Relaxed structures from a DFT study of XeF2 adsorbed on β-Si3N4(0001) with 6.0 F and 6.0 NH per nm²

They can include metastable forms and reference structures, such as a clean host or a free molecule. Learned potentials proposed many of the starting structures, and made any amorphous part.

A slab (F11H27N60Si45Xe), relaxed in r2SCAN+rVV10 with the first 60 atoms held:
144
Lattice="13.1581 0 0 -6.5791 11.3953 0 0 0 29" pbc="T T F"
H 10.907 0.976 5
H 6.859 1.361 5
H 1.971 1.461 5
H 4.328 4.775 5
H 0.28 5.159 5
H 8.55 5.26 5
H -2.251 8.573 5
H 6.859 8.957 5
H 1.971 9.058 5
H 4.546 1.866 5.36
H -0.657 2.727 5.36
H 9.268 3.005 5.359
H -2.033 5.664 5.36
H 5.922 6.525 5.36
H 2.689 6.803 5.359
H 4.546 9.463 5.36
H -0.657 10.323 5.36
H -3.89 10.602 5.359
N 8.772 0 6.197
Si 10.487 0.212 6.197
Si 7.731 1.379 6.197
Si 1.52 2.207 6.197
N -0.203 2.392 6.197
N 4.609 2.426 6.197
N 8.752 2.779 6.197
N 2.193 3.798 6.197
Si 3.908 4.011 6.197
Si 1.152 5.177 6.197
Si 8.099 6.006 6.197
N -1.97 6.225 6.197
N 6.376 6.191 6.197
N 2.173 6.577 6.197
N -4.386 7.597 6.197
Si -2.672 7.809 6.197
Si 7.731 8.975 6.197
Si 1.52 9.804 6.197
N -0.203 9.989 6.197
N 4.609 10.023 6.197
N -4.406 10.375 6.197
N 4.386 0 7.649
N 10.985 1.02 7.649
N 1.97 1.372 7.649
N 6.782 1.406 7.649
Si 5.059 1.591 7.649
Si -1.152 2.42 7.649
Si 9.251 3.586 7.649
N -2.193 3.799 7.649
N 4.406 4.818 7.649
N 0.203 5.205 7.649
N 8.549 5.171 7.649
Si -1.52 5.389 7.649
Si 5.427 6.218 7.649
Si 2.672 7.384 7.649
N 4.386 7.597 7.649
N -2.173 8.617 7.649
N 1.97 8.969 7.649
N 6.782 9.003 7.649
Si 5.059 9.188 7.649
Si -1.152 10.017 7.649
Si -3.908 11.183 7.649
N 8.771 -0.001 9.106
Si 10.487 0.201 9.092
Si 7.737 1.386 9.094
Si 1.51 2.21 9.094
N -0.218 2.386 9.103
N 4.623 2.417 9.103
N 8.754 2.795 9.103
N 2.194 3.798 9.105
Si 3.911 3.999 9.094
Si 1.161 5.183 9.092
Si 8.088 6.011 9.092
N -1.958 6.215 9.103
N 6.36 6.186 9.105
N 2.178 6.593 9.105
N -4.386 7.599 9.105
Si -2.669 7.799 9.094
Si 7.739 8.985 9.094
Si 1.508 9.807 9.093
N -0.218 9.982 9.1
N 4.62 10.011 9.106
N -4.404 10.392 9.102
N 10.948 1.027 10.536
N 1.988 1.396 10.54
N 6.794 1.381 10.541
N 4.377 4.818 10.542
N 0.216 5.17 10.536
N 8.573 5.199 10.536
N -2.201 8.62 10.541
N 1.983 8.993 10.542
N 6.797 8.977 10.542
Si 5.075 1.588 10.57
Si -1.165 2.406 10.566
Si 9.245 3.606 10.566
Si -1.5 5.384 10.566
Si 5.416 6.202 10.573
Si 2.663 7.401 10.573
Si 5.079 9.185 10.573
Si -1.164 10.005 10.564
Si -3.913 11.199 10.569
N 4.386 0.001 10.653
N -2.193 3.798 10.663
N 4.386 7.596 10.675
N -0.15 2.361 11.942
N 8.697 2.75 11.943
N 6.439 6.155 11.947
N -1.969 6.287 11.942
N 2.11 6.541 11.947
N -0.15 9.975 11.943
N 4.609 10.095 11.947
N -4.448 10.339 11.949
Si 10.464 0.229 11.982
Si 7.733 1.361 11.983
Si 1.536 2.216 11.984
N 4.599 2.482 11.951
Si 3.886 4.015 11.985
Si 1.149 5.147 11.981
Si 8.127 6.019 11.982
Si -2.686 7.818 11.984
Si 7.738 8.956 11.984
Si 1.535 9.822 11.982
N 8.771 0.004 12.137
N 2.192 3.795 12.136
N -4.381 7.598 12.137
H 4.532 1.903 12.783
H -0.618 2.593 12.808
H 9.139 3.035 12.808
H -1.937 5.764 12.808
H 5.974 6.399 12.812
H 2.559 6.817 12.811
H 4.637 9.572 12.813
H -0.623 10.36 12.754
H -3.93 10.59 12.786
F 10.925 1.069 13.257
F 2.003 1.407 13.272
F 6.802 1.354 13.279
F 4.345 4.862 13.257
F 0.19 5.128 13.256
F 8.623 5.199 13.257
F -2.216 8.619 13.28
F 6.778 8.931 13.258
F 2.028 9.003 13.261
F -2.18 11.381 13.807
Xe -1.608 10.986 15.711
F -1.059 10.599 17.571

A slab (F11H27N60Si45Xe), relaxed in r2SCAN+rVV10 with the first 60 atoms held:
144
Lattice="13.1581 0 0 -6.5791 11.3953 0 0 0 29" pbc="T T F"
H 10.907 0.976 5
H 6.859 1.361 5
H 1.971 1.461 5
H 4.328 4.775 5
H 0.28 5.159 5
H 8.55 5.26 5
H -2.251 8.573 5
H 6.859 8.957 5
H 1.971 9.058 5
H 4.546 1.866 5.36
H -0.657 2.727 5.36
H 9.268 3.005 5.359
H -2.033 5.664 5.36
H 5.922 6.525 5.36
H 2.689 6.803 5.359
H 4.546 9.463 5.36
H -0.657 10.323 5.36
H -3.89 10.602 5.359
N 8.772 0 6.197
Si 10.487 0.212 6.197
Si 7.731 1.379 6.197
Si 1.52 2.207 6.197
N -0.203 2.392 6.197
N 4.609 2.426 6.197
N 8.752 2.779 6.197
N 2.193 3.798 6.197
Si 3.908 4.011 6.197
Si 1.152 5.177 6.197
Si 8.099 6.006 6.197
N -1.97 6.225 6.197
N 6.376 6.191 6.197
N 2.173 6.577 6.197
N -4.386 7.597 6.197
Si -2.672 7.809 6.197
Si 7.731 8.975 6.197
Si 1.52 9.804 6.197
N -0.203 9.989 6.197
N 4.609 10.023 6.197
N -4.406 10.375 6.197
N 4.386 0 7.649
N 10.985 1.02 7.649
N 1.97 1.372 7.649
N 6.782 1.406 7.649
Si 5.059 1.591 7.649
Si -1.152 2.42 7.649
Si 9.251 3.586 7.649
N -2.193 3.799 7.649
N 4.406 4.818 7.649
N 0.203 5.205 7.649
N 8.549 5.171 7.649
Si -1.52 5.389 7.649
Si 5.427 6.218 7.649
Si 2.672 7.384 7.649
N 4.386 7.597 7.649
N -2.173 8.617 7.649
N 1.97 8.969 7.649
N 6.782 9.003 7.649
Si 5.059 9.188 7.649
Si -1.152 10.017 7.649
Si -3.908 11.183 7.649
N 8.771 -0.001 9.106
Si 10.487 0.201 9.092
Si 7.737 1.386 9.094
Si 1.51 2.21 9.094
N -0.218 2.387 9.103
N 4.623 2.417 9.102
N 8.755 2.795 9.104
N 2.194 3.798 9.105
Si 3.911 3.999 9.094
Si 1.161 5.184 9.092
Si 8.088 6.011 9.092
N -1.958 6.215 9.103
N 6.36 6.186 9.106
N 2.178 6.593 9.105
N -4.386 7.599 9.106
Si -2.669 7.8 9.094
Si 7.739 8.985 9.094
Si 1.508 9.807 9.093
N -0.218 9.982 9.101
N 4.62 10.011 9.106
N -4.404 10.392 9.102
N 10.949 1.027 10.537
N 1.987 1.396 10.54
N 6.794 1.381 10.542
N 4.377 4.818 10.542
N 0.216 5.171 10.536
N 8.573 5.199 10.537
N -2.201 8.62 10.541
N 1.984 8.993 10.542
N 6.797 8.977 10.542
Si 5.075 1.588 10.57
Si -1.165 2.406 10.567
Si 9.245 3.606 10.567
Si -1.5 5.385 10.566
Si 5.416 6.202 10.573
Si 2.663 7.401 10.573
Si 5.079 9.186 10.573
Si -1.164 10.005 10.565
Si -3.913 11.199 10.569
N 4.386 0.001 10.652
N -2.193 3.799 10.664
N 4.386 7.597 10.675
N -0.15 2.361 11.942
N 8.697 2.75 11.944
N 6.439 6.154 11.947
N -1.969 6.287 11.942
N 2.11 6.541 11.947
N -0.15 9.974 11.944
N 4.609 10.096 11.947
N -4.449 10.339 11.949
Si 10.463 0.23 11.982
Si 7.733 1.362 11.984
Si 1.535 2.216 11.985
N 4.599 2.481 11.95
Si 3.886 4.015 11.985
Si 1.149 5.147 11.982
Si 8.126 6.019 11.982
Si -2.687 7.818 11.984
Si 7.738 8.956 11.985
Si 1.535 9.822 11.983
N 8.771 0.004 12.137
N 2.192 3.795 12.136
N -4.381 7.598 12.137
H 4.529 1.901 12.781
H -0.618 2.593 12.809
H 9.137 3.037 12.809
H -1.937 5.764 12.808
H 5.973 6.395 12.813
H 2.558 6.818 12.812
H 4.634 9.572 12.813
H -0.623 10.356 12.757
H -3.926 10.587 12.784
F 10.925 1.069 13.257
F 2.002 1.407 13.274
F 6.803 1.356 13.28
F 4.346 4.861 13.257
F 0.19 5.128 13.256
F 8.623 5.199 13.257
F -2.218 8.621 13.28
F 6.777 8.931 13.259
F 2.03 9.003 13.26
F -2.18 11.387 13.788
Xe -1.723 11.025 15.731
F -1.283 10.675 17.627

A slab (F11H27N60Si45Xe), relaxed in r2SCAN+rVV10 with the first 60 atoms held:
144
Lattice="13.1581 0 0 -6.5791 11.3953 0 0 0 29" pbc="T T F"
H 10.907 0.976 5
H 6.859 1.361 5
H 1.971 1.461 5
H 4.328 4.775 5
H 0.28 5.159 5
H 8.55 5.26 5
H -2.251 8.573 5
H 6.859 8.957 5
H 1.971 9.058 5
H 4.546 1.866 5.36
H -0.657 2.727 5.36
H 9.268 3.005 5.359
H -2.033 5.664 5.36
H 5.922 6.525 5.36
H 2.689 6.803 5.359
H 4.546 9.463 5.36
H -0.657 10.323 5.36
H -3.89 10.602 5.359
N 8.772 0 6.197
Si 10.487 0.212 6.197
Si 7.731 1.379 6.197
Si 1.52 2.207 6.197
N -0.203 2.392 6.197
N 4.609 2.426 6.197
N 8.752 2.779 6.197
N 2.193 3.798 6.197
Si 3.908 4.011 6.197
Si 1.152 5.177 6.197
Si 8.099 6.006 6.197
N -1.97 6.225 6.197
N 6.376 6.191 6.197
N 2.173 6.577 6.197
N -4.386 7.597 6.197
Si -2.672 7.809 6.197
Si 7.731 8.975 6.197
Si 1.52 9.804 6.197
N -0.203 9.989 6.197
N 4.609 10.023 6.197
N -4.406 10.375 6.197
N 4.386 0 7.649
N 10.985 1.02 7.649
N 1.97 1.372 7.649
N 6.782 1.406 7.649
Si 5.059 1.591 7.649
Si -1.152 2.42 7.649
Si 9.251 3.586 7.649
N -2.193 3.799 7.649
N 4.406 4.818 7.649
N 0.203 5.205 7.649
N 8.549 5.171 7.649
Si -1.52 5.389 7.649
Si 5.427 6.218 7.649
Si 2.672 7.384 7.649
N 4.386 7.597 7.649
N -2.173 8.617 7.649
N 1.97 8.969 7.649
N 6.782 9.003 7.649
Si 5.059 9.188 7.649
Si -1.152 10.017 7.649
Si -3.908 11.183 7.649
N 8.771 -0.001 9.106
Si 10.487 0.201 9.092
Si 7.737 1.386 9.094
Si 1.51 2.21 9.094
N -0.218 2.386 9.103
N 4.623 2.417 9.102
N 8.755 2.794 9.103
N 2.194 3.798 9.105
Si 3.911 3.999 9.094
Si 1.161 5.183 9.092
Si 8.088 6.011 9.092
N -1.958 6.215 9.103
N 6.36 6.186 9.105
N 2.178 6.593 9.105
N -4.386 7.599 9.106
Si -2.669 7.8 9.094
Si 7.739 8.984 9.093
Si 1.508 9.807 9.093
N -0.219 9.982 9.101
N 4.62 10.012 9.105
N -4.404 10.392 9.102
N 10.949 1.027 10.536
N 1.987 1.395 10.54
N 6.794 1.38 10.541
N 4.377 4.819 10.542
N 0.216 5.17 10.536
N 8.573 5.199 10.536
N -2.201 8.62 10.541
N 1.984 8.993 10.541
N 6.796 8.977 10.541
Si 5.075 1.588 10.569
Si -1.166 2.406 10.566
Si 9.245 3.605 10.566
Si -1.5 5.385 10.566
Si 5.416 6.202 10.573
Si 2.663 7.402 10.573
Si 5.078 9.186 10.573
Si -1.163 10.005 10.567
Si -3.913 11.199 10.568
N 4.386 0 10.652
N -2.193 3.799 10.664
N 4.386 7.597 10.675
N -0.15 2.36 11.942
N 4.599 2.482 11.948
N 8.697 2.749 11.943
N 6.439 6.154 11.947
N -1.969 6.287 11.942
N 2.109 6.54 11.947
N -0.15 9.972 11.946
N 4.609 10.096 11.947
N -4.45 10.339 11.947
Si 10.462 0.23 11.981
Si 7.732 1.361 11.984
Si 1.535 2.216 11.985
Si 3.886 4.016 11.984
Si 1.149 5.147 11.981
Si 8.126 6.019 11.981
Si -2.687 7.818 11.984
Si 7.737 8.955 11.983
Si 1.535 9.821 11.983
N 8.77 0.003 12.136
N 2.191 3.795 12.136
N -4.382 7.598 12.137
H 4.531 1.9 12.778
H -0.618 2.593 12.809
H 9.136 3.037 12.808
H -1.937 5.764 12.808
H 5.973 6.397 12.812
H 2.555 6.82 12.812
H 4.631 9.571 12.812
H -0.621 10.34 12.766
H -3.917 10.579 12.777
F 10.925 1.069 13.257
F 2.001 1.409 13.277
F 6.801 1.358 13.279
F 4.345 4.861 13.257
F 0.19 5.127 13.256
F 8.623 5.199 13.257
F -2.221 8.622 13.281
F 6.777 8.931 13.258
F 2.033 9.001 13.258
F -2.187 11.387 13.751
Xe -2.031 11.182 15.762
F -1.882 10.986 17.724

A slab (F11H27N60Si45Xe), relaxed in r2SCAN+rVV10 with the first 60 atoms held:
144
Lattice="13.1581 0 0 -6.5791 11.3953 0 0 0 29" pbc="T T F"
H 10.907 0.976 5
H 6.859 1.361 5
H 1.971 1.461 5
H 4.328 4.775 5
H 0.28 5.159 5
H 8.55 5.26 5
H -2.251 8.573 5
H 6.859 8.957 5
H 1.971 9.058 5
H 4.546 1.866 5.36
H -0.657 2.727 5.36
H 9.268 3.005 5.359
H -2.033 5.664 5.36
H 5.922 6.525 5.36
H 2.689 6.803 5.359
H 4.546 9.463 5.36
H -0.657 10.323 5.36
H -3.89 10.602 5.359
N 8.772 0 6.197
Si 10.487 0.212 6.197
Si 7.731 1.379 6.197
Si 1.52 2.207 6.197
N -0.203 2.392 6.197
N 4.609 2.426 6.197
N 8.752 2.779 6.197
N 2.193 3.798 6.197
Si 3.908 4.011 6.197
Si 1.152 5.177 6.197
Si 8.099 6.006 6.197
N -1.97 6.225 6.197
N 6.376 6.191 6.197
N 2.173 6.577 6.197
N -4.386 7.597 6.197
Si -2.672 7.809 6.197
Si 7.731 8.975 6.197
Si 1.52 9.804 6.197
N -0.203 9.989 6.197
N 4.609 10.023 6.197
N -4.406 10.375 6.197
N 4.386 0 7.649
N 10.985 1.02 7.649
N 1.97 1.372 7.649
N 6.782 1.406 7.649
Si 5.059 1.591 7.649
Si -1.152 2.42 7.649
Si 9.251 3.586 7.649
N -2.193 3.799 7.649
N 4.406 4.818 7.649
N 0.203 5.205 7.649
N 8.549 5.171 7.649
Si -1.52 5.389 7.649
Si 5.427 6.218 7.649
Si 2.672 7.384 7.649
N 4.386 7.597 7.649
N -2.173 8.617 7.649
N 1.97 8.969 7.649
N 6.782 9.003 7.649
Si 5.059 9.188 7.649
Si -1.152 10.017 7.649
Si -3.908 11.183 7.649
N 8.788 0.01 9.088
Si 7.744 1.385 9.094
Si 1.5 2.211 9.095
N -0.222 2.402 9.109
N 4.627 2.411 9.11
N 8.744 2.801 9.1
N 2.193 3.799 9.1
Si 3.91 3.992 9.091
Si 1.151 5.18 9.093
Si 8.095 6.022 9.085
N -1.961 6.219 9.103
N 6.37 6.181 9.093
N 2.161 6.593 9.099
N -4.387 7.616 9.101
Si -2.664 7.807 9.097
Si 7.73 9.001 9.098
Si 1.525 9.822 9.085
N -0.206 9.988 9.098
N 4.605 10.002 9.091
N -4.403 10.4 9.111
Si 10.517 0.216 9.152
N 6.811 1.344 10.54
N 2.002 1.412 10.542
N 4.378 4.812 10.533
N 0.204 5.17 10.533
N 8.581 5.228 10.527
N -2.192 8.635 10.539
N 2.025 9.011 10.53
N 6.769 8.984 10.54
Si 5.035 9.152 10.543
N 11.003 0.972 10.605
Si 5.095 1.581 10.58
Si -1.194 2.396 10.596
Si 9.219 3.612 10.573
N 10.934 3.799 10.643
Si -1.521 5.372 10.57
Si 5.426 6.185 10.556
Si 2.668 7.392 10.561
N 4.384 7.551 10.593
Si -1.136 10.019 10.578
Si -3.907 11.209 10.582
N 4.394 -0.001 10.664
N -0.13 2.53 11.926
N 4.625 2.495 11.946
N 8.573 2.834 11.931
N 6.438 6.165 11.932
N -1.984 6.295 11.937
N 2.104 6.544 11.926
N 4.359 9.86 11.924
N -0.072 9.983 11.915
N -4.467 10.347 11.947
Si 7.785 1.337 12.001
Si 1.531 2.248 11.985
Si 3.901 4.024 11.992
Si 1.142 5.141 11.988
Si 8.128 6.035 11.983
Si -2.697 7.835 11.985
Si 7.709 8.967 11.993
Si 1.649 9.89 12.002
N 2.214 3.813 12.125
N -4.39 7.621 12.114
N 8.863 0.049 12.164
Si 10.665 0.156 12.619
H 4.632 9.323 12.747
F 12.334 0.148 12.794
H 4.819 2.037 12.83
H -0.638 2.36 12.792
H 9.128 3.018 12.761
H -1.909 5.791 12.814
H 5.958 6.334 12.808
H 2.365 6.962 12.812
H -0.54 10.081 12.81
H -4.198 10.748 12.839
F 10.63 1.747 13.111
F 6.757 1.323 13.229
F 1.998 1.408 13.249
F -2.198 8.666 13.245
F 6.746 8.911 13.249
F 1.989 8.955 13.244
F 4.386 4.86 13.254
F 0.213 5.196 13.271
F 8.62 5.239 13.263
F 3.835 10.948 14.121
Xe -6.105 11.132 16.028

A slab (F11H27N60Si45Xe), relaxed in r2SCAN+rVV10 with the first 60 atoms held:
144
Lattice="13.1581 0 0 -6.5791 11.3953 0 0 0 29" pbc="T T F"
H 10.907 0.976 5
H 6.859 1.361 5
H 1.971 1.461 5
H 4.328 4.775 5
H 0.28 5.159 5
H 8.55 5.26 5
H -2.251 8.573 5
H 6.859 8.957 5
H 1.971 9.058 5
H 4.546 1.866 5.36
H -0.657 2.727 5.36
H 9.268 3.005 5.359
H -2.033 5.664 5.36
H 5.922 6.525 5.36
H 2.689 6.803 5.359
H 4.546 9.463 5.36
H -0.657 10.323 5.36
H -3.89 10.602 5.359
N 8.772 0 6.197
Si 10.487 0.212 6.197
Si 7.731 1.379 6.197
Si 1.52 2.207 6.197
N -0.203 2.392 6.197
N 4.609 2.426 6.197
N 8.752 2.779 6.197
N 2.193 3.798 6.197
Si 3.908 4.011 6.197
Si 1.152 5.177 6.197
Si 8.099 6.006 6.197
N -1.97 6.225 6.197
N 6.376 6.191 6.197
N 2.173 6.577 6.197
N -4.386 7.597 6.197
Si -2.672 7.809 6.197
Si 7.731 8.975 6.197
Si 1.52 9.804 6.197
N -0.203 9.989 6.197
N 4.609 10.023 6.197
N -4.406 10.375 6.197
N 4.386 0 7.649
N 10.985 1.02 7.649
N 1.97 1.372 7.649
N 6.782 1.406 7.649
Si 5.059 1.591 7.649
Si -1.152 2.42 7.649
Si 9.251 3.586 7.649
N -2.193 3.799 7.649
N 4.406 4.818 7.649
N 0.203 5.205 7.649
N 8.549 5.171 7.649
Si -1.52 5.389 7.649
Si 5.427 6.218 7.649
Si 2.672 7.384 7.649
N 4.386 7.597 7.649
N -2.173 8.617 7.649
N 1.97 8.969 7.649
N 6.782 9.003 7.649
Si 5.059 9.188 7.649
Si -1.152 10.017 7.649
Si -3.908 11.183 7.649
N 8.781 0.009 9.105
Si 10.49 0.209 9.113
Si 7.736 1.387 9.097
Si 1.511 2.207 9.098
N -0.222 2.385 9.114
N 4.632 2.411 9.11
N 8.757 2.792 9.1
N 2.192 3.796 9.099
Si 3.91 3.99 9.092
Si 1.153 5.178 9.093
Si 8.092 6.022 9.087
N -1.963 6.219 9.101
N 6.364 6.186 9.099
N 2.16 6.594 9.099
N -4.39 7.613 9.105
Si -2.667 7.807 9.097
Si 7.739 8.999 9.095
Si 1.52 9.813 9.095
N -0.208 9.979 9.101
N 4.62 10.016 9.104
N -4.403 10.4 9.11
N 6.815 1.342 10.544
N 1.999 1.403 10.541
N 4.374 4.809 10.534
N 0.202 5.159 10.532
N 8.569 5.22 10.527
N -2.197 8.63 10.538
N 2.037 9.016 10.54
N 6.776 8.995 10.544
Si 5.063 9.123 10.514
N 10.996 0.994 10.579
Si 5.1 1.583 10.583
Si -1.175 2.444 10.59
Si 9.213 3.619 10.568
Si -1.515 5.389 10.571
Si 5.422 6.172 10.563
Si 2.647 7.391 10.565
N 4.375 7.555 10.616
Si -1.145 10.009 10.575
Si -3.905 11.205 10.581
N 4.395 -0.001 10.67
N 10.932 3.808 10.655
N -0.135 2.464 11.936
N 8.615 2.799 11.926
N 6.434 6.161 11.94
N -1.976 6.3 11.944
N 2.097 6.537 11.932
N -0.101 9.976 11.931
N -4.464 10.342 11.949
Si 7.786 1.327 11.991
Si 1.54 2.231 11.983
N 4.627 2.495 11.952
Si 3.895 4.019 11.989
Si 1.139 5.137 11.983
Si 8.123 6.026 11.982
Si -2.693 7.835 11.984
Si 7.724 8.959 11.992
N 4.43 9.835 11.98
Si 1.593 9.858 11.998
N 2.205 3.802 12.126
N -4.389 7.61 12.123
N 8.863 0.012 12.196
Si 10.58 0.109 12.747
F 12.26 0.064 12.748
H 4.742 2.005 12.83
H -0.641 2.409 12.814
H 9.173 2.986 12.751
H -1.941 5.778 12.812
H 5.957 6.337 12.816
H 2.437 6.893 12.817
H 4.659 9.239 12.779
H -0.563 10.212 12.802
H -4.088 10.671 12.83
F 6.78 1.305 13.234
F 10.608 1.679 13.217
F -2.221 8.676 13.249
F 2.037 8.95 13.23
F 6.739 8.907 13.24
F 2.008 1.398 13.253
F 4.362 4.868 13.252
F 0.199 5.155 13.264
F 8.621 5.219 13.256
F 3.827 10.852 14.216
Xe -6.045 11.131 16.011
